Relaxed structures: amorphous Sn58Mg30Zn12 oxide

A learned potential made each cell by melting and quenching, and DFT then relaxed it at 0 K.

A cell of the glass, with its volume free (Mg12O63Sn23Zn5), relaxed in r2SCAN+rVV10:
103
Lattice="10.8414 0 0 0 10.8414 0 0 0 10.8414" pbc="T T T"
O 5.327 1.304 0.134
Zn 7.074 2.14 0.241
O 6.441 6.883 0.219
O 2.077 3.176 0.411
O 5.239 9.434 0.518
Sn 9.128 4.336 0.636
O 7.992 0.362 0.831
O 3.222 6.967 0.771
Mg 8.106 7.843 0.753
Sn 3.949 2.631 0.921
Mg 0.565 9.215 0.938
O 10.813 0.304 1.108
O 9.209 6.267 1.096
Sn 4.987 7.657 1.33
O 7.403 3.632 1.428
Mg 6.122 10.79 1.546
O 2.79 1.064 1.65
O 9.644 8.748 1.714
O 10.359 3.401 1.889
Sn 0.931 1.92 2.125
O 1.856 9.233 2.387
Sn 9.215 10.606 2.426
O 4.869 3.35 2.53
Mg 2.295 7.347 2.533
O 5.568 6.238 2.658
O 0.558 6.442 2.886
O 4.911 0.543 3.027
Sn 6.545 4.483 3.037
Sn 9.434 6.853 3.123
O 2.026 3.379 3.21
O 7.678 7.823 3.229
O 4.234 8.414 3.172
Sn 3.143 10.466 3.242
O 9.98 1.368 3.345
O 7.284 10.543 3.252
O 8.432 5.071 3.449
Mg 9.209 3.182 3.623
O 3.065 5.902 3.817
O 1.614 0.781 3.961
Sn 1.253 5.03 4.085
O 7.276 2.801 4.199
Mg 3.847 3.567 4.172
O 9.571 9.551 4.211
Sn 6.25 1.107 4.386
Sn 4.787 6.841 4.472
O 10.648 3.832 4.793
O 5.475 4.891 4.826
Sn 7.71 9.114 4.811
Zn 0.256 10.474 4.814
Zn 0.894 2.275 5.167
O 9.893 6.624 5.203
O 1.212 8.813 5.419
O 3.703 10.468 5.395
O 5.038 2.212 5.549
O 6.27 7.859 5.566
O 2.673 3.055 5.764
O 6.972 10.773 5.828
O 10.486 1.072 6.016
O 1.461 5.467 6.132
Mg 6.391 3.759 6.226
O 3.896 7.426 6.232
Mg 10.316 4.823 6.454
O 8.602 8.449 6.573
Sn 3.516 1.374 6.687
O 8.267 4.524 6.658
Mg 8.21 6.48 6.71
Sn 0.039 7.742 6.67
Sn 2.732 9.158 6.694
Sn 2.936 4.617 7.226
O 2.006 0.189 7.326
Zn 6.805 0.683 7.614
O 4.91 4.486 7.568
Sn 5.419 8.033 7.56
Sn 0.055 0.635 7.845
O 10.568 3.311 7.826
O 9.988 6.398 7.829
O 1.791 7.771 7.849
O 6.947 2.588 7.903
O 10.59 9.461 7.862
O 6.764 6.681 8.019
O 4.827 1.028 8.171
O 4.026 9.326 8.229
O 2.733 2.821 8.277
Sn 8.625 3.565 8.415
Sn 8.591 9.288 8.397
O 6.582 9.614 8.435
O 8.879 0.436 8.614
Zn 5.033 2.841 8.805
O 2.105 5.215 8.975
O 4.407 6.873 9.084
Sn 1.113 3.398 9.491
O 0.484 1.428 9.597
Sn 5.96 5.617 9.575
Mg 4.981 10.433 9.618
O 7.868 4.94 9.696
Sn 2.483 7.074 9.676
Mg 10.159 6.684 9.853
O 8.898 8.202 9.916
O 10.573 4.721 10.136
O 8.775 2.632 10.235
O 5.011 3.963 10.384
Mg 9.577 0.897 10.501
O 0.864 7.775 10.502

A cell of the glass, with its volume free (Mg12O62Sn23Zn4), relaxed in r2SCAN+rVV10:
101
Lattice="10.7053 0 0 0 10.7053 0 0 0 10.7053" pbc="T T T"
Mg 3.113 5.244 0.028
Mg 10.685 5.786 0.033
O 0.008 7.659 0.499
O 5.426 7.478 0.633
Sn 4.603 0.358 0.659
O 2.614 7.255 0.801
O 8.225 8.855 0.914
O 5.521 2.008 0.955
O 7.685 3.463 1.034
Mg 8.709 1.775 1.056
O 0.123 2.06 1.323
O 4.846 4.585 1.396
O 1.768 4.787 1.376
O 0.901 9.845 1.6
O 7.424 6.243 1.749
O 9.903 5.12 1.754
Zn 3.994 8.353 1.765
O 3.218 1.262 1.876
Sn 10.207 8.478 2.19
O 5.218 9.911 2.269
O 8.14 0.495 2.374
Sn 5.526 6.162 2.412
Sn 1.382 0.87 2.463
Sn 0.463 3.816 2.483
Mg 4.638 2.875 2.578
Sn 8.162 4.647 2.627
Mg 2.021 6.379 2.617
Sn 7.2 9.363 2.678
O 3.824 6.924 3.209
O 9.064 3.066 3.534
O 0.827 7.723 3.504
O 8.859 8.558 3.563
O 6.261 7.707 3.713
O 5.985 1.934 3.804
O 1.286 2.508 3.753
O 6.488 4.928 3.874
O 1.145 5.114 4.081
O 1.225 0.022 4.216
Sn 7.9 1.394 4.201
O 3.986 3.65 4.274
Zn 5.173 0.099 4.397
O 8.969 5.674 4.503
O 7.054 10.218 4.576
Mg 1.611 8.978 5.012
O 3.748 9.586 5.021
O 9.506 0.575 5.054
Sn 2.269 3.812 5.132
Mg 0.071 6.643 5.093
Mg 4.19 7.648 5.06
Sn 7.18 6.497 5.155
Mg 5.468 2.864 5.475
Zn 9.015 3.977 5.538
Zn 8.834 9.434 5.472
Sn 0.561 1.24 5.77
O 2.367 7.261 5.883
O 7.76 2.533 6.078
O 0.088 3.277 6.108
O 5.364 6.504 6.102
O 10.592 8.633 6.11
O 5.164 1.02 6.286
O 2.472 2.068 6.261
O 8.034 7.869 6.326
O 1.698 10.338 6.683
Sn 3.626 10.609 6.822
O 2.3 4.617 7.033
O 7.583 5.365 6.982
O 4.831 3.756 7.093
O 10.519 5.956 7.07
O 10.286 0.86 7.59
Sn 2.239 6.573 7.725
Sn 5.643 5.418 7.775
O 4.719 9.267 7.797
Sn 8.797 6.873 7.914
Sn 0.273 9.59 7.882
O 7.617 10.657 7.884
Sn 8.372 1.816 8.012
Sn 0.354 4.171 8.01
Sn 3.319 2.864 8.173
Mg 5.796 0.594 8.253
O 3.855 1.002 8.642
O 1.672 8.227 8.632
O 4.089 6.582 8.697
O 9.468 8.659 8.767
O 6.628 2.335 8.949
O 1.467 2.734 8.899
O 9.555 3.191 8.87
O 7.009 7.926 9.098
O 1.388 5.497 9.305
Sn 5.03 8.338 9.511
O 6.406 5.29 9.597
O 9.091 6.009 9.637
Mg 0.15 1.498 9.693
O 4.078 3.81 9.743
Sn 8.017 9.741 9.715
O 0.889 10.394 9.658
O 8.934 0.824 10.065
O 5.994 10.219 10.093
Sn 6.026 3.55 10.498
Mg 7.473 6.684 10.602
Sn 1.599 8.777 10.607
O 3.546 9.51 10.659

A cell of the glass, with its volume free (Mg11O60Sn22Zn5), relaxed in r2SCAN+rVV10:
98
Lattice="10.6568 0 0 0 10.6568 0 0 0 10.6568" pbc="T T T"
Sn 1.865 3.23 0.138
O 4.505 5.52 0.279
O 6.047 8.167 0.349
O 6.658 3.586 0.447
O 1.413 5.145 0.441
O 3.093 7.61 0.367
O 8.848 1.251 0.523
O 3.713 2.667 0.775
Sn 10.086 5.566 1.027
O 0.801 1.935 1.197
Zn 2.132 8.946 1.213
O 7.849 6.03 1.322
O 6.165 0.677 1.398
O 8.175 9.521 1.493
O 0.554 9.863 1.63
Sn 3.707 6.436 1.948
Sn 4.489 1.394 2.1
O 0.018 7.176 2.056
O 3.073 10.654 2.124
Sn 7.985 0.929 2.248
Sn 6.793 7.882 2.184
Sn 6.895 4.463 2.425
O 10.493 4.328 2.518
O 5.606 6.17 2.696
Sn 9.782 8.884 2.657
Sn 1.18 0.795 2.762
O 8.104 2.878 2.913
O 2.735 7.917 2.924
O 5.326 3.011 3.175
O 2.674 5.309 3.192
O 9.78 0.412 3.297
O 5.572 9.044 3.275
O 8.166 8.049 3.547
Mg 1.229 6.753 3.684
O 2.283 2.155 3.778
Mg 3.598 9.396 3.787
Zn 3.347 3.801 3.973
O 7.993 5.331 3.964
O 7.284 0.632 4.182
Sn 9.493 4.037 4.161
O 4.5 0.619 4.418
O 10.495 8.261 4.454
O 1.721 10.355 4.485
O 10.602 5.64 4.967
Mg 8.772 6.955 5.041
Mg 9.124 0.899 5.066
Sn 5.897 2.045 5.076
Sn 6.212 9.642 5.098
O 9.756 2.648 5.49
Sn 2.748 1.16 5.601
O 4.125 2.994 5.579
O 6.952 3.576 5.591
O 2.046 7.5 5.629
O 4.402 8.886 5.634
O 7.624 8.569 5.98
Sn 0.639 9.203 6.002
O 6.379 0.548 6.486
O 9.819 10.474 6.46
O 1.688 2.602 6.57
O 2.881 5.292 6.614
Sn 0.964 6.013 6.627
O 5.702 6.487 6.638
Sn 3.844 7.253 6.625
O 8.38 6.115 6.887
O 2.092 10.245 6.931
Sn 6.642 4.766 7.126
O 0.09 7.711 7.347
Zn 10.55 2.616 7.37
Sn 3.338 3.449 7.456
O 3.764 1.365 7.578
O 0.18 4.659 7.846
Sn 7.202 7.81 7.773
Mg 8.44 0.168 7.882
Mg 5.351 0.3 8.249
O 7.994 3.733 8.201
O 5.218 3.821 8.178
O 5.709 8.953 8.339
O 3.261 7.376 8.471
O 9.521 1.625 8.68
Sn 9.157 5.33 8.734
Sn 2.364 0.222 8.808
O 8.414 9.065 8.881
O 7.141 6.132 8.958
Mg 10.281 8.44 9.128
O 6.955 0.89 9.219
O 1.443 1.901 9.34
O 2.902 4.129 9.266
O 0.808 9.89 9.583
O 3.978 10.371 9.749
Mg 2.771 6.038 9.827
Mg 4.402 8.461 9.763
Sn 8.027 2.526 9.862
O 9.949 6.709 9.947
Zn 4.899 3.723 10.184
Mg 10.58 0.888 10.313
O 9.417 4.097 10.367
Mg 7.143 9.864 10.387
Zn 6.325 6.148 10.631

A cell of the glass, with its volume free (Mg12O63Sn23Zn5), relaxed in r2SCAN+rVV10:
103
Lattice="10.9272 0 0 0 10.9272 0 0 0 10.9272" pbc="T T T"
O 6.505 0.286 0.042
O 3.454 0.371 0.009
Sn 1.621 10.288 0.046
O 0.36 1.31 0.175
Mg 2.817 6.596 0.326
O 8.452 2.321 0.637
O 10.779 9.457 0.61
O 7.173 6.665 0.814
O 4.855 2.766 1.017
Mg 8.969 5.836 1.097
Sn 4.941 0.736 1.317
O 10.414 4.453 1.281
Mg 8 0.337 1.437
Sn 10.278 2.401 1.54
O 4.325 7.217 1.467
Sn 6.754 3.339 1.623
Sn 6.014 8.177 1.551
O 7.702 9.327 1.755
O 2.923 4.887 2.031
O 1.534 6.913 1.999
O 9.732 7.312 2.135
O 1.903 9.954 2.119
O 4.921 9.844 2.202
Sn 0.423 8.531 2.293
Sn 1 4.919 2.444
O 6.62 1.444 2.486
O 8.066 4.569 2.454
O 1.029 2.836 2.551
Mg 3.732 3.244 2.644
O 9.52 0.898 2.664
O 3.651 1.219 2.894
Mg 3.406 6.668 3.053
O 5.588 3.984 3.432
O 6.657 7.284 3.353
Sn 8.446 8.319 3.381
Sn 3.409 10.186 3.56
O 10.262 9.346 3.756
Mg 1.535 1.839 4.06
Sn 7.503 5.398 4.171
O 2.98 8.343 4.156
Zn 6.532 1.589 4.404
O 0.627 5.228 4.36
O 7.799 9.954 4.48
Sn 9.545 0.182 4.594
O 2.924 3.198 4.694
O 8.79 6.862 4.703
O 2.172 0.203 4.894
O 3.535 5.881 4.889
O 5.033 10.872 4.904
O 10.86 1.655 5.158
O 8.911 4.247 5.213
O 8.217 1.481 5.416
Sn 4.735 4.266 5.361
Mg 3.813 1.406 5.545
Zn 10.099 5.822 5.644
O 6.295 5.405 5.719
O 5.482 2.459 5.833
Sn 1.885 4.793 5.866
Sn 6.393 9.802 5.941
O 5.2 8.219 6.018
Sn 3.224 7.778 6.098
O 10.26 10.109 6.348
Sn 9.578 2.773 6.432
O 1.572 6.656 6.592
Sn 1.196 0.036 6.843
O 7.625 8.441 6.805
Zn 6.387 6.913 6.948
O 0.218 4.227 7.002
O 3.486 4.313 7.036
O 2.786 1.302 7.143
O 2.194 9.254 7.077
Mg 6.556 2.053 7.45
O 9.771 6.637 7.382
O 6.881 0.086 7.474
Sn 9.415 8.675 7.586
O 10.834 1.515 7.695
O 8.233 2.877 7.898
O 3.707 7.296 8.044
O 6.806 5.817 8.375
Zn 3.243 5.459 8.536
Mg 1.658 7.841 8.486
O 4.669 10.263 8.644
Sn 10.631 5.524 8.831
O 10.904 8.672 8.84
Sn 3.636 1.059 8.936
O 5.265 2.194 8.92
O 1.637 0.211 9.112
Sn 0.773 2.214 9.345
O 8.43 9.381 9.313
Sn 6.593 10.111 9.308
Mg 4.071 8.623 9.388
O 1.539 5.987 9.452
O 2.645 2.831 9.593
O 10.324 3.672 9.602
Mg 8.329 3.286 9.763
Sn 6.209 6.145 10.138
Mg 4.594 3.539 10.164
O 4.281 5.49 10.196
O 9.488 6.376 10.217
O 5.811 8.36 10.245
O 2.416 8.512 10.348
Zn 9.709 8.297 10.431
O 6.752 4.165 10.671

A cell of the glass, with its volume free (Mg12O63Sn23Zn5), relaxed in r2SCAN+rVV10:
103
Lattice="10.8259 0 0 0 10.8259 0 0 0 10.8259" pbc="T T T"
Sn 6.863 4.666 0.547
O 2.866 6.704 0.58
O 6.89 10.606 0.628
O 1.648 0.67 0.746
O 10.671 6.844 0.849
O 10.266 9.891 0.843
Sn 0.885 8.532 1.021
O 9.678 2.218 1.1
Sn 8.369 9.327 1.088
O 1.813 4.226 1.275
Sn 3.722 5.022 1.43
O 6.999 2.783 1.612
O 8.617 4.972 1.631
O 4.351 10.802 1.575
Mg 10.801 0.804 1.761
O 7.868 7.53 1.781
Sn 2.96 1.36 2.014
O 4.243 2.92 2.077
O 5.717 5.495 2.084
Sn 8.884 3.241 2.593
O 1.874 8.757 2.645
Mg 6.182 10.383 2.589
Mg 9.535 6.51 2.681
O 5.35 8.614 2.77
O 8.148 10.315 2.805
O 1.376 2.138 2.993
Sn 6.461 7.104 3.248
Sn 5.908 2.645 3.279
Mg 3.617 9.262 3.291
Sn 1.385 4.169 3.4
O 3.208 5.167 3.365
O 0.581 6.02 3.509
O 10.149 8.26 3.477
O 10.472 0.391 3.628
O 3.058 0.363 3.854
O 10.283 3.712 3.904
O 5.75 0.781 4.014
O 8.102 6.272 4.127
O 7.665 3.11 4.217
Sn 1.132 7.766 4.369
Sn 9.268 9.788 4.43
O 3.141 7.958 4.736
Sn 1.237 0.777 4.76
O 7.296 8.942 4.893
O 5.086 3.239 4.973
Mg 3.758 4.573 5.098
O 2.253 3.258 5.182
Mg 4.223 1.391 5.252
O 5.811 6.726 5.278
O 0.912 9.666 5.32
O 8.516 0.46 5.659
Mg 9.771 3.675 5.782
Sn 7.865 7.095 5.929
O 0.06 1.75 6.203
Mg 6.699 2.979 6.152
O 9.396 8.496 6.217
Sn 6.691 10.434 6.17
O 0.903 7.097 6.295
Sn 4.209 7.518 6.35
O 2.634 0.951 6.433
O 4.957 9.444 6.476
O 5.679 1.287 6.694
O 3.628 5.617 6.67
O 0.472 4.238 6.906
O 8.947 5.548 6.878
O 8.499 2.891 7.12
Zn 0.903 8.913 7.114
Sn 1.717 2.707 7.177
Zn 3.47 10.298 7.412
Sn 9.396 1.022 7.517
O 6.256 4.322 7.627
O 7.292 7.78 7.694
O 2.824 8.466 7.706
Sn 0.309 5.945 7.804
O 7.733 10.481 7.943
O 3.53 3.196 8.027
O 10.609 10.196 8.118
Sn 8.979 8.888 8.227
Zn 4.77 1.765 8.38
Sn 4.481 4.887 8.391
Sn 8.144 4.485 8.451
O 4.784 6.84 8.583
O 10.275 7.442 8.805
O 1.002 2.042 8.92
O 1.957 5.977 9.06
O 3.511 0.268 9.163
O 9.213 1.339 9.45
O 10.129 4.783 9.447
Mg 6.43 7.641 9.43
Sn 3.17 7.668 9.608
Mg 1.52 0.254 9.67
O 5.783 1.502 9.916
O 7.438 5.972 9.886
O 7.684 3.43 10.046
Zn 10.354 2.79 10.051
O 8.204 8.53 10.08
O 4.909 8.702 10.182
O 1.803 9.037 10.183
Zn 9.223 6.668 10.387
O 4.856 4.663 10.509
Sn 5.012 10.63 10.524
Mg 7.631 1.567 10.624
Mg 1.086 5.509 10.819
